Relaxed structures: R-3 CaPtF6(01-12) on I-42m Cu2CdSnTe4(101)

3 cells of CaPtF6(01-12) on 2 of Cu2CdSnTe4(101), with [2-201] along [11-1]; the film is strained by −0.3% and −1.9% in the plane and +1.2% along its normal. The learned potential PET-MAD placed the film on the substrate, for up to three pairs of terminations. DFT then relaxed up to 6 Å on each side of the interface, with the rest of the substrate held and the rest of the film rigid, and the same atoms of each slab alone.

The interface (15 Ca, 8 Cd, 16 Cu, 90 F, 15 Pt, 8 Sn and 32 Te atoms), relaxed in r2SCAN+rVV10:
184
Lattice="-3.1068 6.9127 0 -9.3205 -6.9127 0 0 0 53.76" pbc="T T F"
Te -7.953 1.602 6.526
Te -1.74 1.602 6.526
Te -10.712 -0.625 7.351
Te -4.498 -0.625 7.351
Sn -5.81 -3.057 7.591
Sn -2.703 3.855 7.591
Cu -9.253 -5.799 8.348
Cu -6.146 1.114 8.348
Te -7.888 -3.772 9.255
Te -4.781 3.14 9.255
Cd -9.384 -1.401 9.756
Cd -3.17 -1.401 9.756
Te -7.711 0.783 10.395
Te -1.497 0.783 10.395
Cu -6.203 -4.242 11.169
Cu -3.097 2.671 11.169
Te -10.886 -2.328 11.993
Te -4.673 -2.328 11.993
Sn -6.214 -0.069 12.581
Sn -3.107 6.844 12.581
Te -7.78 -4.722 13.169
Te -4.673 2.19 13.169
Cu -9.32 -2.827 13.969
Cu -6.214 4.086 13.969
Te -7.755 -0.943 14.746
Te -1.541 -0.943 14.746
Cd -9.321 1.327 15.356
Cd -3.107 1.327 15.356
Te -10.861 -3.315 15.967
Te -4.648 -3.315 15.967
Cu -6.214 -1.431 16.744
Cu -3.107 5.482 16.744
Te -10.886 0.465 17.544
Te -4.673 0.465 17.544
Sn -9.32 -4.189 18.132
Sn -6.214 2.724 18.132
Te -7.78 -1.93 18.72
Te -4.673 4.983 18.72
Cu -9.32 -0.034 19.52
Cu -3.107 -0.034 19.52
Te -7.755 1.85 20.296
Te -1.541 1.85 20.296
Cd -6.214 -2.793 20.907
Cd -3.107 4.12 20.907
Te -10.861 -0.522 21.518
Te -4.648 -0.522 21.518
Cu -9.321 -5.551 22.295
Cu -6.214 1.362 22.295
Te -7.842 -3.639 23.007
Te -4.661 3.245 23.088
Sn -3.017 -1.345 23.639
Sn -9.404 -1.429 23.729
Te -7.803 0.799 24.24
Te -1.538 0.952 24.295
Cu -6.248 -4.195 24.85
Cu -3.218 2.738 25.138
Te -4.72 -2.303 25.609
Te -11.106 -2.133 25.902
Cd -6 0.145 26.273
Cd -9.026 -6.364 26.4
Cu -6.155 3.359 26.894
Cu -9.071 -2.878 27.07
Te -7.21 -4.482 27.156
Te -4.24 1.908 27.341
F -8.243 -1.281 28.156
F -0.894 0.799 28.488
F -7.014 3.627 28.835
F -5.858 -0.795 29.42
F -7.819 1.066 29.436
F -10.087 -3.48 29.455
F -4.153 4.207 29.592
F -3.008 -0.915 29.752
F -7.968 -5.48 29.993
Pt -7.724 -0.793 29.985
Pt -9.88 -5.286 30.223
Ca -6.037 -4.205 30.167
Ca -11.517 -1.895 30.315
Ca -4.398 0.699 30.332
Pt -5.945 4.18 30.394
F -7.583 -2.647 30.541
F -9.598 -0.776 30.521
F -2.476 1.836 30.56
F -0.389 -0.158 30.969
F -5.734 2.34 31.005
F -4.591 -2.771 31.205
F -7.164 -0.237 31.814
F -9.509 -4.532 31.979
F -4.997 4.698 32.035
F -4.275 -0.322 32.326
F -9.426 1.961 32.311
F -2.215 4.231 32.349
F -5.935 -2.51 33.424
F -9.074 -2.089 33.445
F -11.084 -0.219 33.365
F -3.854 2.086 33.355
F -1.825 0.238 33.452
F -6.994 2.495 33.475
Ca -9.337 -5.468 34.027
Ca -7.279 -0.84 34.001
Pt -10.909 -2.021 34.06
Pt -3.661 0.29 34.056
Pt -8.84 2.591 34.056
Ca -5.206 3.743 34.057
F -7.57 -4.227 34.662
F -10.692 -3.818 34.732
F -3.443 -1.514 34.732
F -5.499 0.382 34.662
F -8.621 0.791 34.732
F -3.427 4.99 34.662
F -5.144 -3.706 35.788
F -10.322 -1.402 35.788
F -3.073 0.903 35.788
F -9.356 -6.351 36.125
F -7.285 -1.743 36.125
F -5.214 2.866 36.125
F -8.985 -3.939 37.18
F -6.913 0.669 37.18
F -4.842 5.278 37.18
F -4.859 -1.223 37.252
F -10.037 1.081 37.252
F -2.787 3.386 37.252
Pt -8.763 -5.739 37.872
Ca -10.315 -2.282 37.872
Pt -6.692 -1.131 37.872
Ca -3.066 0.022 37.872
Ca -8.244 2.326 37.872
Pt -4.621 3.478 37.872
F -8.526 -1.036 38.492
F -1.277 1.268 38.492
F -6.455 3.572 38.492
F -6.47 -2.931 38.562
F -11.648 -0.627 38.562
F -4.399 1.677 38.562
F -8.172 -5.124 39.618
F -6.1 -0.515 39.618
F -4.029 4.093 39.618
F -10.313 -3.161 39.955
F -3.063 -0.857 39.955
F -8.241 1.448 39.955
F -4.763 -3.053 41.01
F -9.941 -0.749 41.01
F -2.692 1.556 41.01
F -7.886 -2.641 41.081
F -0.637 -0.336 41.081
F -5.815 1.968 41.081
Ca -8.164 -6.004 41.701
Pt -9.72 -2.548 41.702
Ca -6.093 -1.396 41.701
Pt -2.47 -0.244 41.702
Pt -7.648 2.06 41.702
Ca -4.022 3.213 41.701
F -4.307 -0.17 42.321
F -9.485 2.134 42.321
F -2.236 4.438 42.321
F -9.516 -4.349 42.387
F -7.445 0.259 42.387
F -5.373 4.868 42.387
F -9.09 -1.876 43.412
F -1.841 0.429 43.412
F -7.019 2.733 43.412
F -6.149 -2.173 43.841
F -11.327 0.131 43.841
F -4.078 2.435 43.841
F -3.581 -1.639 44.925
F -8.759 0.665 44.925
F -1.51 2.969 44.925
F -7.695 -4.358 44.961
F -5.624 0.25 44.961
F -3.553 4.858 44.961
Ca -9.041 -2.668 45.458
Ca -1.792 -0.364 45.458
Ca -6.97 1.94 45.458
Pt -5.409 -1.572 45.575
Pt -10.587 0.732 45.575
Pt -3.338 3.036 45.575
F -9.314 -6.127 46.236
F -5.204 -3.39 46.206
F -7.243 -1.519 46.236
F -10.382 -1.086 46.206
F -3.132 1.218 46.206
F -5.171 3.09 46.236
F -4.689 -0.959 47.229
F -9.867 1.346 47.229
F -2.618 3.65 47.229

The strained slab of R-3 CaPtF6(01-12) alone (15 Ca, 90 F and 15 Pt atoms), relaxed in r2SCAN+rVV10:
120
Lattice="-3.1068 6.9127 0 -9.3205 -6.9127 0 0 0 32" pbc="T T F"
F -8.533 -1.673 6.64
F -1.192 0.796 6.636
F -7.203 3.272 7.006
F -4.293 3.631 7.536
F -8.277 0.821 7.636
F -10.278 -3.624 7.66
F -6.123 -0.932 7.743
F -8.11 -5.403 7.802
F -3.055 -1.269 7.837
Pt -9.981 -5.417 8.325
Ca -6.19 -4.267 8.336
Pt -7.995 -0.969 8.32
Pt -6.025 3.81 8.436
Ca -4.422 0.349 8.479
Ca -2.441 4.736 8.451
F -2.552 1.536 8.835
F -9.856 -1.004 8.874
F -7.684 -2.757 8.996
F -5.864 1.962 9.005
F -3.506 6.598 8.981
F -4.604 -2.933 9.358
F -4.92 4.327 9.974
F -9.442 -4.744 10.101
F -7.366 -0.243 10.058
F -4.285 -0.459 10.517
F -9.44 1.892 10.479
F -2.223 4.111 10.538
F -11.09 -0.305 11.55
F -3.863 1.993 11.531
F -5.92 -2.586 11.601
F -9.068 -2.198 11.632
F -1.823 0.108 11.617
F -6.984 2.435 11.642
Ca -9.335 -5.545 12.174
Pt -10.904 -2.109 12.23
Ca -7.289 -0.934 12.187
Pt -3.659 0.199 12.231
Pt -8.835 2.509 12.223
Ca -5.188 3.677 12.196
F -7.565 -4.312 12.831
F -5.494 0.296 12.831
F -3.422 4.905 12.831
F -3.438 -1.599 12.901
F -8.616 0.705 12.901
F -1.367 3.01 12.901
F -5.139 -3.791 13.957
F -10.317 -1.487 13.957
F -3.068 0.817 13.957
F -9.351 -6.436 14.294
F -7.28 -1.828 14.294
F -5.209 2.78 14.294
F -8.98 -4.025 15.349
F -6.908 0.584 15.349
F -4.837 5.192 15.349
F -4.854 -1.308 15.421
F -10.031 0.996 15.421
F -2.782 3.301 15.421
Pt -8.758 -5.824 16.041
Ca -10.31 -2.368 16.041
Pt -6.687 -1.216 16.041
Ca -3.061 -0.063 16.041
Ca -8.239 2.241 16.041
Pt -4.616 3.393 16.041
F -6.465 -3.017 16.731
F -8.521 -1.121 16.661
F -11.643 -0.712 16.731
F -1.272 1.183 16.661
F -4.394 1.592 16.731
F -6.45 3.487 16.661
F -8.167 -5.209 17.787
F -6.095 -0.6 17.787
F -4.024 4.008 17.787
F -10.308 -3.246 18.124
F -3.058 -0.942 18.124
F -8.236 1.363 18.124
F -4.758 -3.138 19.179
F -9.936 -0.834 19.179
F -2.687 1.47 19.179
F -7.881 -2.726 19.25
F -0.632 -0.422 19.25
F -5.81 1.883 19.25
Pt -9.714 -2.634 19.871
Ca -6.088 -1.481 19.87
Pt -2.465 -0.329 19.871
Ca -11.266 0.823 19.87
Pt -7.643 1.975 19.871
Ca -4.017 3.127 19.87
F -4.302 -0.256 20.491
F -9.48 2.049 20.491
F -2.231 4.353 20.491
F -9.511 -4.434 20.556
F -7.44 0.174 20.556
F -5.368 4.783 20.556
F -9.085 -1.961 21.581
F -1.836 0.343 21.581
F -7.014 2.648 21.581
F -6.144 -2.258 22.01
F -11.322 0.046 22.01
F -4.073 2.35 22.01
F -7.69 -4.444 23.13
F -3.576 -1.725 23.094
F -5.619 0.165 23.13
F -8.754 0.58 23.094
F -1.505 2.884 23.094
F -3.547 4.773 23.13
Ca -9.036 -2.754 23.627
Ca -1.787 -0.449 23.627
Ca -6.965 1.855 23.627
Pt -5.404 -1.657 23.744
Pt -10.582 0.647 23.744
Pt -3.333 2.951 23.744
F -9.309 -6.213 24.405
F -5.199 -3.476 24.376
F -7.238 -1.604 24.405
F -10.377 -1.171 24.376
F -3.127 1.133 24.376
F -5.166 3.004 24.405
F -4.684 -1.044 25.398
F -9.862 1.26 25.398
F -2.613 3.565 25.398

The interface (15 Ca, 8 Cd, 16 Cu, 90 F, 15 Pt, 8 Sn and 32 Te atoms), relaxed in r2SCAN+rVV10:
184
Lattice="-3.1068 6.9127 0 -9.3205 -6.9127 0 0 0 56" pbc="T T F"
Te -10.377 0.391 7.343
Te -4.164 0.391 7.343
Cu -5.933 -1.012 8.208
Cu -2.826 5.901 8.208
Cd -8.716 -4.82 8.902
Cd -5.61 2.093 8.902
Te -7.907 -2.07 9.211
Te -4.8 4.843 9.211
Cu -9.545 -0.042 9.737
Cu -3.331 -0.042 9.737
Te -7.81 1.739 10.643
Te -1.597 1.739 10.643
Sn -6.188 -2.861 11.263
Sn -3.082 4.052 11.263
Te -10.894 -0.603 11.864
Te -4.681 -0.603 11.864
Cu -9.32 -5.62 12.646
Cu -6.214 1.293 12.646
Te -7.755 -3.736 13.423
Te -4.648 3.177 13.423
Cd -9.32 -1.465 14.034
Cd -3.107 -1.465 14.034
Te -7.755 0.805 14.645
Te -1.541 0.805 14.645
Cu -6.214 -4.223 15.422
Cu -3.107 2.689 15.422
Te -10.886 -2.328 16.221
Te -4.673 -2.328 16.221
Sn -6.214 -0.069 16.809
Sn -3.107 6.844 16.809
Te -7.78 -4.722 17.398
Te -4.673 2.19 17.398
Cu -9.32 -2.827 18.197
Cu -6.214 4.086 18.197
Te -7.755 -0.943 18.974
Te -1.541 -0.943 18.974
Cd -9.321 1.327 19.585
Cd -3.107 1.327 19.585
Te -10.861 -3.315 20.196
Te -4.648 -3.315 20.196
Cu -6.214 -1.431 20.973
Cu -3.107 5.482 20.973
Te -10.886 0.465 21.772
Te -4.673 0.465 21.772
Sn -9.32 -4.189 22.36
Sn -6.214 2.724 22.36
Te -7.78 -1.93 22.948
Te -4.673 4.983 22.948
Cu -3.083 0.003 23.713
Cu -9.363 -0.018 23.836
Te -1.573 1.939 24.449
Te -7.708 1.86 24.625
Cd -6.177 -2.693 25.177
Cd -3.111 4.234 25.186
Te -4.476 -0.555 25.77
Te -10.982 -0.306 25.855
Cu -9.293 -5.124 26.445
Cu -5.804 1.492 26.408
Te -7.669 -3.412 27.434
Te -4.138 3.145 27.537
Sn -8.863 -0.898 27.63
Te -7.791 1.623 27.963
Te -1.804 1.653 28.259
Sn -3.139 -0.971 28.526
F -4.539 0.552 29.373
F -9.438 -0.878 29.544
F -6.12 -2.638 30.034
F -1.895 -1.116 30.465
F -2.779 3.983 30.531
F -6.804 0.486 30.766
F -9.63 1.766 30.959
F -5.412 2.747 30.962
F -8.632 -3.221 31.074
Pt -3.087 5.849 31.098
Pt -4.972 0.877 31.262
F -4.48 -0.982 31.42
Ca -1.314 2.731 31.636
F -9.565 -6.1 31.675
Pt -6.772 -3.357 31.691
Ca -8.753 -0.195 31.694
F -3.136 1.316 31.726
F -10.653 -1.245 31.981
F -4.935 -3.475 32.294
Ca -5.932 4.505 32.264
F -7.101 -1.595 32.441
F -5.496 1.178 33.102
F -7.495 -4.056 33.382
F -4.2 4.931 33.516
F -8.564 0.876 33.718
F -10.644 -3.625 33.77
F -3.588 -1.071 33.836
F -6.846 3.201 34.693
F -9.031 -1.486 34.763
F -11.046 0.363 34.83
F -1.751 0.832 34.776
F -5.887 -1.851 34.913
F -3.799 2.633 34.888
Ca -3.551 6.001 35.314
Ca -7.667 -3.146 35.447
Ca -5.611 1.451 35.424
Pt -4.038 -1.949 35.487
Pt -9.216 0.312 35.463
Pt -1.959 2.62 35.482
F -9.45 -4.383 36.08
F -7.379 0.225 36.08
F -5.308 4.833 36.08
F -4.256 -0.184 36.15
F -9.435 2.12 36.15
F -2.185 4.424 36.15
F -4.626 -2.6 37.206
F -9.804 -0.296 37.206
F -2.555 2.008 37.206
F -7.663 -2.259 37.543
F -0.414 0.045 37.543
F -5.592 2.349 37.543
F -8.035 -4.671 38.598
F -5.964 -0.063 38.598
F -3.893 4.546 38.598
F -10.09 -2.779 38.669
F -2.841 -0.475 38.669
F -8.019 1.829 38.669
Pt -8.256 -2.871 39.29
Ca -4.634 -1.72 39.289
Pt -1.007 -0.567 39.29
Ca -9.812 0.585 39.289
Pt -6.185 1.737 39.29
Ca -2.562 2.889 39.289
F -6.423 -2.966 39.91
F -11.601 -0.661 39.91
F -4.351 1.643 39.91
F -8.478 -1.07 39.98
F -1.229 1.234 39.98
F -6.407 3.538 39.98
F -8.848 -3.487 41.036
F -1.599 -1.182 41.036
F -6.777 1.122 41.036
F -4.636 -0.841 41.373
F -9.814 1.463 41.373
F -2.565 3.767 41.373
F -5.008 -3.253 42.427
F -10.186 -0.949 42.427
F -2.936 1.355 42.427
F -9.134 -5.97 42.499
F -7.063 -1.361 42.499
F -4.991 3.247 42.499
Ca -8.855 -2.606 43.119
Pt -5.229 -1.453 43.12
Ca -1.606 -0.302 43.119
Pt -10.407 0.851 43.12
Ca -6.784 2.003 43.119
Pt -3.158 3.155 43.12
F -10.642 -3.831 43.739
F -3.392 -1.527 43.739
F -8.57 0.777 43.739
F -7.504 -4.261 43.805
F -5.433 0.347 43.805
F -3.361 4.956 43.805
F -5.858 -2.126 44.83
F -11.036 0.178 44.83
F -3.787 2.482 44.83
F -8.8 -1.829 45.259
F -1.55 0.476 45.259
F -6.728 2.78 45.259
F -4.118 -0.058 46.343
F -9.296 2.246 46.343
F -2.047 4.55 46.343
F -9.325 -4.252 46.379
F -7.253 0.357 46.379
F -5.182 4.965 46.379
Ca -5.907 -1.333 46.876
Ca -11.086 0.971 46.876
Ca -3.836 3.275 46.876
Pt -9.54 -2.43 46.993
Pt -2.29 -0.125 46.993
Pt -7.468 2.179 46.993
F -4.567 -2.916 47.624
F -9.745 -0.611 47.624
F -2.496 1.693 47.624
F -7.706 -2.483 47.654
F -0.457 -0.179 47.654
F -5.635 2.126 47.654
F -10.26 -3.043 48.647
F -3.01 -0.739 48.647
F -8.188 1.565 48.647
